Relaxed structures: Rb2MgCl2Br2

One point defect at a time was put into Rb2MgCl2Br2: Mg vacancy; Br vacancy. The perfect cell has 35 atoms. Its lattice was held, and the atoms relaxed.

A neutral Mg vacancy in Rb2MgCl2Br2 (I4/mmm), 35-atom cell, spin-polarized, relaxed in r2SCAN (VASP):
{"group": "I4/m", "cell": {"a": 11.229, "c": 17.015}, "sites": [["Br", "4e", 0, 0, 0.1662], ["Br", "16i", 0.1, 0.7015, 0.3402], ["Cl", "4c", 0, 0.5, 0], ["Cl", "8h", 0.0958, 0.1998, 0.5], ["Cl", "8h", 0.1057, 0.207, 0], ["Mg", "8h", 0.102, 0.6996, 0.5], ["Rb", "4e", 0, 0, 0.3663], ["Rb", "16i", 0.0978, 0.7037, 0.1339]]}

A neutral Mg vacancy in Rb2MgCl2Br2 (I4/mmm), 35-atom cell, spin-polarized, relaxed in PBEsol (VASP):
{"group": "I4/m", "cell": {"a": 11.167, "c": 16.843}, "sites": [["Br", "4e", 0, 0, 0.1655], ["Br", "16i", 0.1007, 0.7009, 0.3403], ["Cl", "4c", 0, 0.5, 0], ["Cl", "8h", 0.096, 0.1998, 0.5], ["Cl", "8h", 0.1049, 0.2056, 0], ["Mg", "8h", 0.1026, 0.6996, 0.5], ["Rb", "4e", 0, 0, 0.3657], ["Rb", "16i", 0.0975, 0.7045, 0.1335]]}

A neutral Br vacancy in Rb2MgCl2Br2 (I4/mmm), 35-atom cell, spin-polarized, relaxed in r2SCAN (VASP):
{"group": "I4", "cell": {"a": 11.229, "c": 17.015}, "sites": [["Br", "2a", 0, 0, 0.355], ["Br", "8c", 0.0991, 0.7017, 0.859], ["Br", "8c", 0.0991, 0.7003, 0.5419], ["Cl", "4b", 0, 0.5, 0.2009], ["Cl", "8c", 0.0993, 0.1994, 0.7003], ["Cl", "8c", 0.1018, 0.2025, 0.1991], ["Mg", "2a", 0, 0, 0.1952], ["Mg", "8c", 0.0994, 0.7005, 0.7003], ["Rb", "2a", 0, 0, 0.5601], ["Rb", "2a", 0, 0, 0.8389], ["Rb", "8c", 0.0992, 0.7009, 0.3383], ["Rb", "8c", 0.1003, 0.699, 0.0628]]}

A neutral Br vacancy in Rb2MgCl2Br2 (I4/mmm), 35-atom cell, spin-polarized, relaxed in PBEsol (VASP):
{"group": "I4", "cell": {"a": 11.167, "c": 16.843}, "sites": [["Br", "2a", 0, 0, 0.3558], ["Br", "8c", 0.0993, 0.7017, 0.8595], ["Br", "8c", 0.0994, 0.7006, 0.5415], ["Cl", "4b", 0, 0.5, 0.201], ["Cl", "8c", 0.0993, 0.1995, 0.7005], ["Cl", "8c", 0.1016, 0.2021, 0.1982], ["Mg", "2a", 0, 0, 0.197], ["Mg", "8c", 0.0995, 0.7005, 0.7004], ["Rb", "2a", 0, 0, 0.5609], ["Rb", "2a", 0, 0, 0.8385], ["Rb", "8c", 0.0993, 0.7007, 0.3379], ["Rb", "8c", 0.1008, 0.6973, 0.0629]]}
